Relaxed structures: Cmcm BaCu4S3(010) on I-42d CuGaS2(110)

2 cells of BaCu4S3(010) on 2 of CuGaS2(110), with [100] along [1-10]; the film is strained by +3.8% and −4.5% in the plane and +0.9% along its normal. The learned potential PET-MAD placed the film on the substrate, for up to three pairs of terminations. DFT then relaxed up to 6 Å on each side of the interface, with the rest of the substrate held and the rest of the film rigid, and the same atoms of each slab alone.

The interface (16 Ba, 88 Cu, 24 Ga and 96 S atoms), relaxed in r2SCAN+rVV10:
224
Lattice="4.3727 6.0972 0 -8.5019 6.0972 0 0 0 64" pbc="T T F"
S -3.189 2.337 6.752
S -5.254 8.434 6.752
S -7.486 5.406 7.076
S -1.048 5.406 7.076
Cu -1.369 3.237 7.605
Ga -5.573 6.471 7.596
Ga 0.864 6.471 7.596
Cu -3.434 9.334 7.605
Cu -6.149 8.968 8.773
Cu 0.289 8.968 8.773
Ga -2.126 6.092 8.948
Ga 4.312 6.092 8.948
S 0.088 2.283 8.984
S -4.242 5.25 8.951
S 2.195 5.25 8.951
S -1.976 8.38 8.984
S -3.174 2.287 10.817
Ga -1.013 3.061 10.828
S -7.455 5.346 10.835
S -1.018 5.346 10.835
Cu -5.294 6.093 10.813
Cu 1.143 6.093 10.813
S -5.239 8.384 10.817
Ga -3.078 9.158 10.828
Cu 0 0 12.704
S 0.029 2.285 12.705
Ga -4.251 3.049 12.704
Ga 2.186 3.049 12.704
S -4.22 5.337 12.702
S 2.218 5.337 12.702
Cu -2.065 6.097 12.704
S -2.035 8.382 12.705
S -3.187 2.288 14.581
Cu -1.032 3.049 14.579
S -1.003 5.334 14.578
Ga -5.283 6.097 14.579
Ga 1.154 6.097 14.579
S -5.252 8.385 14.581
Cu -3.097 9.146 14.579
S -3.067 11.431 14.578
Ga 0 0 16.455
S 0.031 2.288 16.453
Cu -4.251 3.049 16.455
Cu 2.186 3.049 16.455
S -4.221 5.334 16.457
S 2.216 5.334 16.457
Ga -2.065 6.097 16.455
S -2.033 8.385 16.453
Ga -1.032 3.049 18.331
S -7.438 5.337 18.333
S -1.001 5.337 18.333
Cu -5.283 6.097 18.331
Cu 1.154 6.097 18.331
S -5.254 8.382 18.329
S 1.183 8.382 18.329
Ga -3.097 9.146 18.331
Cu 0 0 20.207
S 0.029 2.285 20.209
Ga -4.251 3.049 20.207
Ga 2.186 3.049 20.207
S -4.22 5.337 20.205
S 2.218 5.337 20.205
Cu -2.065 6.097 20.207
S -2.035 8.382 20.209
S -3.187 2.288 22.084
Cu -1.032 3.049 22.082
S -1.003 5.334 22.081
Ga -5.283 6.097 22.082
Ga 1.154 6.097 22.082
S -5.252 8.385 22.084
Cu -3.097 9.146 22.082
S -3.067 11.431 22.081
Ga 0.002 0.006 23.95
S 0.028 2.286 23.947
Ga -2.06 6.116 23.946
S -4.218 5.343 23.963
S 2.227 5.317 23.961
S -2.049 8.404 23.952
Cu -6.313 9.118 23.993
Cu 0.112 9.151 23.975
Ga -1.13 3.003 25.809
S -0.954 5.303 25.772
S -7.421 5.364 25.845
S 1.133 8.309 25.828
Cu -5.227 6.052 25.901
S -5.252 8.371 25.899
Ga -3.079 9.165 25.859
Cu 1.282 5.989 25.971
Ga 1.84 3.518 27.179
Cu -2.435 6.18 27.184
Cu 4.009 6.321 27.252
S -0.048 2.409 27.727
S -2.015 8.333 27.674
S -4.297 5.178 27.758
Ga -3.932 2.838 27.998
S 2.129 5.498 28.024
Ba -4.009 7.329 29.964
Ba -1.907 10.455 30.055
Cu 0.914 8.419 30.329
S -7.004 7.237 30.687
S -4.849 10.188 30.76
S -1.141 7.588 31.01
S -3.33 4.537 31.055
Cu 4.074 6.163 31.43
Cu 1.722 3.219 31.496
Cu -1.395 5.467 31.553
S 2.281 7.446 31.935
S 0.166 4.345 32.588
Cu -6.381 6.72 32.775
Cu -4.165 9.725 32.824
Cu -2.393 3.447 32.911
Cu -4.328 5.224 32.931
Cu 0.197 7.057 32.904
Cu -2.076 8.308 32.917
Cu -0.17 2.103 33.018
Cu 2.189 5.377 33.009
S -4.169 7.449 33.698
S -2.017 10.526 33.725
Cu -3.961 11.9 34.148
Cu -2.295 6.123 34.306
Cu -6.016 8.752 34.3
Cu -0.168 9.212 34.403
S 0.66 1.66 35.075
S -2.66 4.077 35.077
S 2.846 4.708 35.075
S -0.474 7.125 35.077
Ba 0.094 4.392 36.54
Ba -5.248 5.921 36.468
Ba 2.28 7.441 36.54
Ba -3.062 8.969 36.468
S -2.496 6.233 37.93
S -5.815 8.654 37.934
S -0.31 9.282 37.93
S -3.629 11.702 37.934
Cu 0.909 1.533 38.773
Cu -2.897 4.203 38.767
Cu 3.095 4.582 38.773
Cu -0.711 7.251 38.767
S -0.998 2.868 39.219
S 1.188 5.917 39.219
Cu -3.108 6.749 40.027
Cu -5.196 8.122 40.023
Cu -0.922 9.797 40.027
Cu -3.009 11.171 40.023
Cu 1.142 3.7 40.176
Cu -0.946 5.078 40.184
Cu 3.328 6.749 40.176
Cu 1.24 8.127 40.184
S -5.247 5.917 40.989
S -3.06 8.966 40.989
Cu -3.339 4.573 41.428
Cu -7.152 7.253 41.434
Cu -1.153 7.622 41.428
Cu -4.966 10.302 41.434
S 1.753 3.184 42.273
S -1.567 5.601 42.275
S 3.94 6.233 42.273
S 0.619 8.649 42.275
Ba -0.999 2.868 43.738
Ba 1.187 5.916 43.738
Ba -4.155 7.445 43.666
Ba -1.969 10.494 43.666
S -3.589 4.709 45.128
S -6.908 7.129 45.132
S -1.403 7.758 45.128
S -4.722 10.178 45.132
Cu 2.002 3.058 45.971
Cu -1.804 5.727 45.964
Cu 4.189 6.106 45.971
Cu 0.382 8.775 45.964
S 0.095 4.393 46.416
S 2.282 7.441 46.416
Cu -4.201 5.224 47.225
Cu -6.289 6.598 47.221
Cu -2.015 8.273 47.225
Cu -4.103 9.647 47.221
Cu 0.049 2.176 47.374
Cu -2.039 3.554 47.382
Cu 2.235 5.225 47.374
Cu 0.147 6.602 47.382
S -4.154 7.441 48.187
S -1.967 10.49 48.187
Cu -2.246 6.097 48.626
Cu -6.059 8.777 48.632
Cu -0.06 9.146 48.626
Cu -3.873 11.826 48.632
S 0.66 1.66 49.471
S -2.66 4.077 49.472
S 2.846 4.708 49.471
S -0.474 7.125 49.472
Ba 0.094 4.392 50.936
Ba -5.248 5.921 50.864
Ba 2.28 7.441 50.936
Ba -3.062 8.969 50.864
S -2.496 6.233 52.326
S -5.815 8.654 52.33
S -0.31 9.282 52.326
S -3.629 11.702 52.33
Cu 0.92 1.517 53.241
Cu -2.911 4.219 53.234
Cu 3.106 4.565 53.241
Cu -0.725 7.268 53.234
S -0.996 2.867 53.809
S 1.19 5.915 53.809
Cu -3.131 6.701 54.409
Cu -5.177 8.165 54.404
Cu -0.945 9.749 54.409
Cu -2.99 11.213 54.404
Cu 1.187 3.642 54.684
Cu -0.987 5.135 54.68
Cu 3.374 6.691 54.684
Cu 1.199 8.184 54.68
S -5.251 5.914 55.098
S -3.064 8.963 55.098
Cu -3.568 4.708 55.972
Cu -6.934 7.119 55.974
Cu -1.382 7.756 55.972
Cu -4.748 10.167 55.974
S 1.93 3.071 56.759
S -1.739 5.705 56.751
S 4.116 6.12 56.759
S 0.448 8.754 56.751
Ba -0.997 2.867 57.26
Ba 1.189 5.916 57.26

The strained slab of Cmcm BaCu4S3(010) alone (16 Ba, 64 Cu and 48 S atoms), relaxed in r2SCAN+rVV10:
128
Lattice="4.3727 6.0972 0 -8.5019 6.0972 0 0 0 40.32" pbc="T T F"
Ba -4.163 7.439 6.645
Ba -1.976 10.488 6.65
S -3.41 4.589 7.107
S -7.102 7.238 7.098
S -1.222 7.639 7.094
S -4.915 10.288 7.111
Cu 1.749 3.195 7.868
Cu -1.576 5.588 7.873
Cu 3.936 6.253 7.869
Cu 0.611 8.627 7.874
S 0.088 4.39 8.781
S 2.274 7.439 8.793
Cu -4.17 5.154 9.197
Cu -6.345 6.683 9.193
Cu -1.976 8.19 9.192
Cu -4.149 9.721 9.198
Cu 0.023 2.133 9.46
Cu -2.035 3.607 9.456
Cu 2.216 5.17 9.453
Cu 0.158 6.644 9.462
S -4.162 7.438 10.001
S -1.975 10.487 10.002
Cu -2.234 6.073 10.617
Cu -6.086 8.801 10.619
Cu -0.052 9.124 10.618
Cu -3.897 11.848 10.62
S 0.656 1.657 11.534
S -2.665 4.074 11.536
S 2.842 4.706 11.534
S -0.478 7.123 11.536
Ba -5.253 5.918 12.927
Ba -3.066 8.967 12.927
Ba 0.09 4.39 12.999
Ba 2.276 7.438 12.999
S -2.501 6.231 14.39
S -5.82 8.652 14.393
S -0.314 9.28 14.39
S -3.633 11.7 14.393
Cu 0.905 1.531 15.232
Cu -2.901 4.2 15.226
Cu 3.091 4.58 15.232
Cu -0.715 7.249 15.226
S -1.002 2.866 15.678
S 1.184 5.915 15.678
Cu -3.113 6.746 16.486
Cu -5.2 8.12 16.482
Cu -0.926 9.795 16.486
Cu -3.014 11.169 16.482
Cu 1.137 3.698 16.636
Cu -0.95 5.076 16.643
Cu 3.324 6.747 16.636
Cu 1.236 8.124 16.643
S -5.251 5.915 17.448
S -3.065 8.963 17.448
Cu -3.344 4.571 17.887
Cu -7.156 7.251 17.894
Cu -1.157 7.619 17.887
Cu -4.97 10.299 17.894
S 1.749 3.182 18.732
S -1.571 5.598 18.734
S 3.935 6.23 18.732
S 0.615 8.647 18.734
Ba -4.159 7.443 20.125
Ba -1.973 10.491 20.125
Ba -1.003 2.865 20.197
Ba 1.183 5.914 20.197
S -3.594 4.707 21.587
S -6.913 7.127 21.591
S -1.407 7.755 21.587
S -4.726 10.176 21.591
Cu 1.998 3.055 22.43
Cu -1.808 5.725 22.424
Cu 4.184 6.104 22.43
Cu 0.378 8.773 22.424
S 0.091 4.39 22.876
S 2.277 7.439 22.876
Cu -4.206 5.222 23.684
Cu -6.293 6.596 23.68
Cu -2.019 8.271 23.684
Cu -4.107 9.644 23.68
Cu 0.044 2.174 23.834
Cu -2.044 3.551 23.841
Cu 2.231 5.222 23.834
Cu 0.143 6.6 23.841
S -4.158 7.439 24.646
S -1.972 10.488 24.646
Cu -2.251 6.095 25.085
Cu -6.063 8.775 25.092
Cu -0.064 9.144 25.085
Cu -3.877 11.823 25.092
S 0.656 1.657 25.93
S -2.665 4.074 25.932
S 2.842 4.706 25.93
S -0.478 7.123 25.932
Ba -5.253 5.918 27.323
Ba -3.066 8.967 27.323
Ba 0.09 4.39 27.395
Ba 2.276 7.438 27.395
S -2.501 6.231 28.785
S -5.82 8.652 28.789
S -0.314 9.28 28.785
S -3.633 11.7 28.789
Cu 0.915 1.514 29.7
Cu -2.916 4.217 29.693
Cu 3.102 4.563 29.7
Cu -0.729 7.266 29.693
S -1 2.865 30.268
S 1.186 5.913 30.268
Cu -3.135 6.698 30.869
Cu -5.181 8.162 30.863
Cu -0.949 9.747 30.869
Cu -2.995 11.211 30.863
Cu 1.183 3.64 31.143
Cu -0.992 5.133 31.14
Cu 3.369 6.688 31.143
Cu 1.195 8.181 31.14
S -5.255 5.912 31.557
S -3.069 8.96 31.557
Cu -3.573 4.705 32.432
Cu -6.939 7.116 32.433
Cu -1.386 7.754 32.432
Cu -4.752 10.165 32.433
S 1.925 3.069 33.218
S -1.743 5.702 33.21
S 4.112 6.117 33.218
S 0.443 8.751 33.21
Ba -1.002 2.865 33.719
Ba 1.185 5.913 33.719
